Relaxed surfaces of Sc8C5H3 (P-4m2)

Miller indices refer to the conventional cell with roughly a = 4.6 Å, c = 9.3 Å. A slab's termination, or an adsorbate's site, needn't be the most stable one. Unless it was free, the lattice is the bulk crystal's, which may come from another functional.

A (100) slab with CSc8H5 beyond the crystal's formula (C11H11Sc24), relaxed in PBEsol:
46
Lattice="4.5829 0 0 0 9.3788 0 0 0 28.6487" pbc="T T F"
Sc 2.291 4.692 7.598
H 0 5.012 7.557
H 2.291 6.715 7.553
Sc 0 7.044 7.617
C 2.291 4.616 9.7
Sc 0 4.804 9.668
Sc 2.291 6.908 9.682
C 0 7.112 9.707
Sc 2.291 2.435 9.847
Sc 0 9.306 9.833
H 0 2.308 9.949
C 2.291 2.375 12.007
Sc 2.291 4.578 12.04
H 0 4.728 12.006
H 2.291 6.943 11.984
Sc 0 7.142 12.016
C 0 9.354 11.962
Sc 2.291 0.127 12.131
Sc 0 2.201 12.05
C 2.291 0.023 14.324
H 0 2.385 14.324
Sc 2.291 2.38 14.324
C 2.291 4.683 14.324
Sc 0 4.822 14.324
C 0 6.976 14.324
Sc 2.291 7.013 14.324
Sc 0 9.224 14.324
Sc 2.291 0.127 16.518
Sc 0 2.201 16.598
C 2.291 2.375 16.642
Sc 2.291 4.578 16.609
H 0 4.728 16.643
Sc 0 7.142 16.633
H 2.291 6.943 16.665
C 0 9.354 16.687
H 0 2.308 18.7
Sc 2.291 2.435 18.802
Sc 0 9.306 18.816
C 2.291 4.616 18.949
C 0 7.112 18.941
Sc 0 4.804 18.981
Sc 2.291 6.908 18.967
Sc 0 7.044 21.032
Sc 2.291 4.692 21.051
H 0 5.012 21.092
H 2.291 6.715 21.096

A (100) slab with Sc4H2 beyond the crystal's formula (C15H11Sc28), relaxed in PBEsol:
54
Lattice="4.5829 0 0 0 9.3788 0 0 0 28.6487" pbc="T T F"
Sc 2.291 0.17 7.398
Sc 0 2.174 7.398
C 2.291 2.368 7.504
H 0 4.833 7.536
H 2.291 6.852 7.522
C 0 9.352 7.467
Sc 2.291 4.558 7.602
Sc 0 7.174 7.592
H 0 2.326 9.721
C 2.291 4.693 9.746
Sc 0 4.846 9.728
Sc 2.291 6.927 9.735
C 0 7.052 9.748
Sc 0 9.278 9.731
Sc 2.291 2.444 9.751
C 0 0.003 11.963
Sc 0 2.207 12.016
C 2.291 2.388 12.008
Sc 2.291 4.558 12.044
H 0 4.706 12.026
H 2.291 6.999 12.011
Sc 0 7.19 12.028
Sc 2.291 0.144 12.113
C 2.291 0.02 14.324
H 0 2.4 14.324
Sc 2.291 2.378 14.324
C 2.291 4.687 14.324
Sc 0 4.836 14.324
C 0 6.986 14.324
Sc 2.291 7.028 14.324
Sc 0 9.248 14.324
Sc 2.291 0.144 16.536
Sc 0 2.207 16.633
C 2.291 2.388 16.641
Sc 2.291 4.558 16.605
H 0 4.706 16.622
H 2.291 6.999 16.638
Sc 0 7.19 16.621
C 0 0.003 16.685
H 0 2.326 18.928
Sc 2.291 2.444 18.898
C 2.291 4.693 18.903
Sc 0 4.846 18.921
Sc 2.291 6.927 18.914
C 0 7.052 18.901
Sc 0 9.278 18.918
Sc 2.291 4.558 21.046
C 2.291 2.368 21.144
H 0 4.833 21.113
H 2.291 6.852 21.127
Sc 0 7.174 21.057
C 0 9.352 21.182
Sc 2.291 0.17 21.251
Sc 0 2.174 21.25

A (100) slab with C2Sc8H4 beyond the crystal's formula (C22H16Sc40), relaxed in PBEsol:
78
Lattice="9.1658 0 0 0 9.3788 0 0 0 24.0658" pbc="T T F"
Sc 4.588 2.155 7.337
Sc 9.16 2.155 7.337
Sc 2.291 0.178 7.384
C 0.045 9.343 7.434
C 4.538 9.343 7.434
Sc 6.874 0.144 7.52
C 2.291 2.388 7.489
C 6.874 2.412 7.461
H 0.007 4.838 7.524
H 4.576 4.838 7.524
H 2.291 6.837 7.523
H 6.874 6.903 7.489
Sc 2.291 4.551 7.599
Sc 6.874 4.554 7.596
Sc 0.038 7.192 7.585
Sc 4.545 7.192 7.585
C 6.874 0.012 9.705
H 0.013 2.332 9.72
H 4.57 2.332 9.72
Sc 2.291 2.433 9.749
Sc 6.874 2.361 9.736
C 2.291 4.67 9.744
C 6.874 4.687 9.731
Sc 4.591 4.837 9.732
Sc 9.157 4.837 9.732
C 0.025 7.026 9.744
C 4.558 7.026 9.744
Sc 6.874 7.017 9.726
Sc 4.648 9.278 9.736
Sc 9.101 9.278 9.736
Sc 2.291 6.919 9.752
Sc 6.874 0.134 11.946
C 0 0.009 12.033
C 4.583 0.009 12.033
Sc 0 2.211 12.033
Sc 4.583 2.211 12.033
C 2.291 2.379 12.018
C 6.874 2.379 12.047
Sc 2.291 4.546 12.045
Sc 6.874 4.546 12.02
H 0 4.703 12.033
H 4.583 4.703 12.033
H 2.291 7.002 12.028
H 6.874 7.002 12.038
Sc 0 7.2 12.033
Sc 4.583 7.2 12.033
Sc 2.291 0.134 12.12
H 4.596 2.332 14.345
H 9.153 2.332 14.345
Sc 2.291 2.361 14.33
Sc 6.874 2.433 14.317
C 2.291 4.687 14.335
C 6.874 4.67 14.322
Sc 0.008 4.837 14.334
Sc 4.575 4.837 14.334
Sc 6.874 6.919 14.314
Sc 2.291 7.017 14.34
C 4.608 7.026 14.322
C 9.141 7.026 14.322
Sc 0.065 9.278 14.33
Sc 4.518 9.278 14.33
C 2.291 0.012 14.36
Sc 2.291 0.144 16.546
Sc 2.291 4.554 16.47
Sc 6.874 4.551 16.467
H 4.59 4.838 16.542
H 9.159 4.838 16.542
H 6.874 6.837 16.543
Sc 4.621 7.192 16.481
Sc 9.128 7.192 16.481
C 2.291 2.412 16.605
C 6.874 2.388 16.577
H 2.291 6.903 16.577
C 4.628 9.343 16.632
C 9.121 9.343 16.632
Sc 6.874 0.178 16.682
Sc 0.005 2.155 16.729
Sc 4.577 2.155 16.729

A (100) slab with CSc4H beyond the crystal's formula (C11H7Sc20), relaxed in PBEsol:
38
Lattice="4.5829 0 0 0 9.3788 0 0 0 24.0658" pbc="T T F"
Sc 0 4.837 7.449
Sc 2.291 6.871 7.382
C 2.291 4.68 7.518
C 0 7.01 7.537
Sc 0 9.177 7.51
H 0 2.452 7.579
Sc 2.291 2.495 7.581
C 0 9.358 9.638
Sc 0 2.183 9.72
C 2.291 2.376 9.702
H 0 4.754 9.727
H 2.291 6.954 9.714
Sc 0 7.142 9.75
Sc 2.291 0.127 9.811
Sc 2.291 4.583 9.774
C 2.291 0.017 12.033
H 0 2.387 12.033
Sc 2.291 2.376 12.033
C 2.291 4.664 12.033
Sc 0 4.827 12.033
C 0 6.99 12.033
Sc 2.291 7.015 12.033
Sc 0 9.237 12.033
Sc 2.291 0.127 14.255
Sc 0 2.183 14.345
Sc 2.291 4.583 14.292
H 0 4.754 14.339
Sc 0 7.142 14.316
C 2.291 2.376 14.364
H 2.291 6.954 14.352
C 0 9.358 14.428
H 0 2.452 16.487
Sc 2.291 2.495 16.485
C 2.291 4.68 16.548
C 0 7.01 16.529
Sc 0 4.837 16.617
Sc 0 9.177 16.556
Sc 2.291 6.871 16.684

A (100) slab with C2Sc4H2 beyond the crystal's formula (C12H8Sc20), relaxed in PBEsol:
40
Lattice="4.5829 0 0 0 9.3788 0 0 0 24.0658" pbc="T T F"
Sc 0 2.124 7.294
C 2.291 2.432 7.443
C 0 9.317 7.376
Sc 2.291 0.147 7.531
H 0 4.844 7.504
H 2.291 6.895 7.486
Sc 2.291 4.543 7.594
Sc 0 7.215 7.563
C 2.291 0.035 9.699
Sc 2.291 2.342 9.742
H 0 2.362 9.73
C 2.291 4.679 9.722
Sc 0 4.831 9.728
C 0 6.994 9.737
Sc 2.291 7.03 9.742
Sc 0 9.269 9.754
Sc 2.291 0.136 12.033
Sc 0 2.198 12.033
C 2.291 2.408 12.033
Sc 2.291 4.547 12.033
H 0 4.703 12.033
H 2.291 6.98 12.033
Sc 0 7.195 12.033
C 0 9.368 12.033
Sc 2.291 2.342 14.323
H 0 2.362 14.335
C 2.291 4.679 14.343
Sc 0 4.831 14.338
C 0 6.994 14.328
Sc 2.291 7.03 14.324
Sc 0 9.269 14.312
C 2.291 0.035 14.367
Sc 2.291 0.147 16.534
Sc 2.291 4.543 16.472
Sc 0 7.215 16.503
C 2.291 2.432 16.623
H 0 4.844 16.562
H 2.291 6.895 16.58
C 0 9.317 16.69
Sc 0 2.124 16.772

A (100) slab with C4Sc8H2 beyond the crystal's formula (C24H14Sc40), relaxed in PBEsol:
78
Lattice="9.1658 0 0 0 9.3788 0 0 0 24.0658" pbc="T T F"
Sc 4.583 2.162 7.214
Sc 0 2.105 7.264
C 0 9.317 7.38
C 4.583 9.343 7.374
Sc 2.295 0.141 7.539
Sc 6.871 0.141 7.539
C 2.269 2.421 7.458
C 6.897 2.421 7.458
H 0 4.877 7.471
H 2.264 6.972 7.51
H 6.902 6.972 7.51
Sc 4.583 7.221 7.546
Sc 2.335 4.524 7.57
Sc 6.83 4.524 7.57
Sc 0 7.217 7.571
C 2.291 0.031 9.71
C 6.875 0.031 9.71
Sc 2.292 2.338 9.742
Sc 6.874 2.338 9.742
H 0 2.37 9.75
C 2.29 4.683 9.718
C 6.876 4.683 9.718
Sc 0 4.833 9.71
Sc 4.583 4.828 9.707
C 0 6.992 9.737
Sc 2.289 7.035 9.738
C 4.583 6.992 9.719
Sc 6.876 7.035 9.738
H 4.583 2.361 9.784
Sc 0 9.271 9.756
Sc 4.583 9.278 9.752
Sc 2.292 0.138 12.033
Sc 6.874 0.138 12.033
Sc 0 2.196 12.033
Sc 4.583 2.202 12.033
C 2.29 2.412 12.033
C 6.876 2.412 12.033
Sc 2.282 4.553 12.033
Sc 6.883 4.553 12.033
H 0 4.711 12.033
H 4.583 4.694 12.033
H 2.296 6.967 12.033
H 6.87 6.967 12.033
Sc 0 7.189 12.033
Sc 4.583 7.188 12.033
C 0 9.361 12.033
C 4.583 9.358 12.033
Sc 2.292 2.338 14.323
Sc 6.874 2.338 14.323
H 0 2.37 14.316
H 4.583 2.361 14.281
C 2.29 4.683 14.348
C 6.876 4.683 14.348
C 0 6.992 14.329
Sc 2.289 7.035 14.328
C 4.583 6.992 14.347
Sc 6.876 7.035 14.328
Sc 0 9.271 14.309
Sc 4.583 9.278 14.313
C 2.291 0.031 14.356
C 6.875 0.031 14.356
Sc 0 4.833 14.355
Sc 4.583 4.828 14.359
Sc 2.295 0.141 16.527
Sc 6.871 0.141 16.527
Sc 2.335 4.524 16.496
Sc 6.83 4.524 16.496
Sc 0 7.217 16.495
Sc 4.583 7.221 16.52
C 2.269 2.421 16.608
C 6.897 2.421 16.608
H 0 4.877 16.595
H 2.264 6.972 16.555
H 6.902 6.972 16.555
C 0 9.317 16.686
C 4.583 9.343 16.692
Sc 0 2.105 16.801
Sc 4.583 2.162 16.852

A (100) slab with C2Sc8H4 beyond the crystal's formula (C22H16Sc40), relaxed in PBEsol:
78
Lattice="9.1658 0 0 0 9.3788 0 0 0 24.0658" pbc="T T F"
Sc 0 2.213 7.377
Sc 4.583 2.238 7.42
C 2.329 2.411 7.443
C 6.837 2.411 7.443
C 0 9.353 7.381
Sc 2.203 0.186 7.501
Sc 6.963 0.186 7.501
H 0 4.733 7.529
H 2.309 6.87 7.507
H 6.856 6.87 7.507
Sc 2.309 4.566 7.609
Sc 6.857 4.566 7.609
H 4.583 4.856 7.579
Sc 0 7.221 7.569
Sc 4.583 7.09 7.656
C 2.321 0.006 9.648
C 6.844 0.006 9.648
H 0 2.329 9.702
Sc 2.311 2.348 9.744
H 4.583 2.333 9.708
Sc 6.855 2.348 9.744
C 2.274 4.674 9.749
C 6.891 4.674 9.749
Sc 0 4.838 9.731
Sc 4.583 4.829 9.742
C 0 7.003 9.729
Sc 2.289 7.023 9.724
Sc 6.877 7.023 9.724
C 4.583 7.004 9.753
Sc 4.583 9.242 9.811
Sc 0 9.273 9.75
C 0 0.004 12.033
Sc 2.29 0.123 12.033
Sc 6.876 0.123 12.033
Sc 0 2.2 12.033
Sc 4.583 2.184 12.033
C 2.297 2.386 12.033
C 6.869 2.386 12.033
Sc 2.293 4.543 12.033
Sc 6.872 4.543 12.033
H 0 4.714 12.033
H 4.583 4.754 12.033
H 2.281 6.997 12.033
H 6.885 6.997 12.033
Sc 0 7.194 12.033
Sc 4.583 7.152 12.033
C 4.583 9.361 12.033
Sc 2.311 2.348 14.322
Sc 6.855 2.348 14.322
C 2.274 4.674 14.317
C 6.891 4.674 14.317
Sc 0 4.838 14.335
Sc 4.583 4.829 14.324
C 0 7.003 14.337
Sc 2.289 7.023 14.342
C 4.583 7.004 14.312
Sc 6.877 7.023 14.342
Sc 4.583 9.242 14.255
Sc 0 9.273 14.316
C 2.321 0.006 14.418
C 6.844 0.006 14.418
H 0 2.329 14.364
H 4.583 2.333 14.358
Sc 4.583 7.09 16.409
Sc 2.309 4.566 16.456
Sc 6.857 4.566 16.456
H 0 4.733 16.537
H 4.583 4.856 16.487
Sc 0 7.221 16.496
Sc 2.203 0.186 16.565
Sc 6.963 0.186 16.565
Sc 4.583 2.238 16.646
C 2.329 2.411 16.623
C 6.837 2.411 16.623
H 2.309 6.87 16.559
H 6.856 6.87 16.559
Sc 0 2.213 16.688
C 0 9.353 16.684

A (100) slab with C4Sc12H6 beyond the crystal's formula (C24H18Sc44), relaxed in PBEsol:
86
Lattice="4.5829 0 0 0 18.7577 0 0 0 28.6487" pbc="T T F"
Sc 0 0.022 7.533
H 0 2.113 7.555
Sc 2.291 2.425 7.577
Sc 0 2.289 9.643
C 2.291 2.46 9.65
Sc 0 11.487 9.56
C 0 18.675 9.573
C 0 9.305 9.667
C 2.291 11.815 9.738
Sc 2.291 0.143 9.769
H 2.291 6.895 9.829
Sc 0 7.194 9.819
Sc 2.291 9.518 9.824
Sc 2.291 4.612 9.879
Sc 2.291 13.936 9.875
H 0 14.239 9.855
H 2.291 16.259 9.901
Sc 0 16.519 9.87
H 0 4.665 9.963
C 2.291 0.056 11.962
H 0 2.374 12.021
Sc 2.291 2.367 12.032
C 2.291 4.698 12.047
C 0 6.999 12.018
Sc 2.291 7.037 12.044
Sc 0 9.261 12.041
C 2.291 9.413 11.991
H 0 11.747 12.03
Sc 2.291 11.719 12.029
C 2.291 14.051 12.026
Sc 0 14.204 12.042
C 0 16.374 12.044
Sc 2.291 16.403 12.047
Sc 0 18.649 12.033
Sc 0 4.829 12.055
Sc 2.291 0.142 14.324
Sc 0 2.191 14.324
C 2.291 2.414 14.324
Sc 2.291 4.564 14.324
H 0 4.729 14.324
H 2.291 6.977 14.324
Sc 0 7.187 14.324
C 0 9.364 14.324
Sc 2.291 9.514 14.324
Sc 0 11.567 14.324
C 2.291 11.779 14.324
Sc 2.291 13.916 14.324
H 0 14.079 14.324
H 2.291 16.386 14.324
Sc 0 16.577 14.324
C 0 18.75 14.324
H 0 2.374 16.627
Sc 2.291 2.367 16.617
C 2.291 4.698 16.601
Sc 0 4.829 16.593
C 0 6.999 16.631
Sc 2.291 7.037 16.605
Sc 0 9.261 16.608
H 0 11.747 16.619
Sc 2.291 11.719 16.619
C 2.291 14.051 16.623
Sc 0 14.204 16.606
C 0 16.374 16.604
Sc 2.291 16.403 16.602
Sc 0 18.649 16.616
C 2.291 0.056 16.687
C 2.291 9.413 16.658
H 0 4.665 18.686
H 2.291 16.259 18.748
Sc 2.291 4.612 18.77
H 2.291 6.895 18.82
Sc 0 7.194 18.83
Sc 2.291 9.518 18.825
Sc 2.291 13.936 18.774
H 0 14.239 18.794
Sc 0 16.519 18.779
Sc 2.291 0.143 18.879
C 2.291 11.815 18.911
Sc 0 2.289 19.006
C 2.291 2.46 18.999
C 0 9.305 18.982
Sc 0 11.487 19.089
C 0 18.675 19.076
Sc 0 0.022 21.116
H 0 2.113 21.094
Sc 2.291 2.425 21.072

A (100) slab with C6Sc12 beyond the crystal's formula (C16H6Sc28), relaxed in PBEsol:
50
Lattice="4.5829 0 0 0 9.3788 0 0 0 28.6487" pbc="T T F"
Sc 2.291 6.867 7.335
Sc 0 4.825 7.421
Sc 2.291 2.523 7.524
C 2.291 4.695 7.517
C 0 7.022 7.519
Sc 0 9.198 7.492
C 0 9.37 9.617
Sc 0 2.223 9.679
C 2.291 2.373 9.688
H 2.291 7.014 9.717
Sc 0 7.146 9.735
Sc 2.291 0.125 9.808
Sc 2.291 4.572 9.761
Sc 2.291 2.355 12.038
C 2.291 4.673 12.042
Sc 0 4.826 12.001
Sc 2.291 7.026 12.041
Sc 0 9.241 12.035
C 2.291 9.377 11.995
H 0 2.374 12.054
C 0 6.978 12.051
C 0 0.001 14.324
Sc 2.291 0.137 14.324
Sc 0 2.187 14.324
C 2.291 2.403 14.324
Sc 2.291 4.549 14.324
H 0 4.691 14.324
H 2.291 6.973 14.324
Sc 0 7.184 14.324
H 0 2.374 16.594
Sc 2.291 2.355 16.611
C 2.291 4.673 16.606
Sc 0 4.826 16.648
C 0 6.978 16.598
Sc 2.291 7.026 16.608
Sc 0 9.241 16.613
C 2.291 9.377 16.654
Sc 2.291 0.125 18.841
Sc 2.291 4.572 18.888
H 2.291 7.014 18.932
Sc 0 7.146 18.914
Sc 0 2.223 18.969
C 2.291 2.373 18.961
C 0 9.37 19.032
Sc 2.291 2.523 21.124
C 2.291 4.695 21.132
C 0 7.022 21.129
Sc 0 4.825 21.228
Sc 0 9.198 21.157
Sc 2.291 6.867 21.313
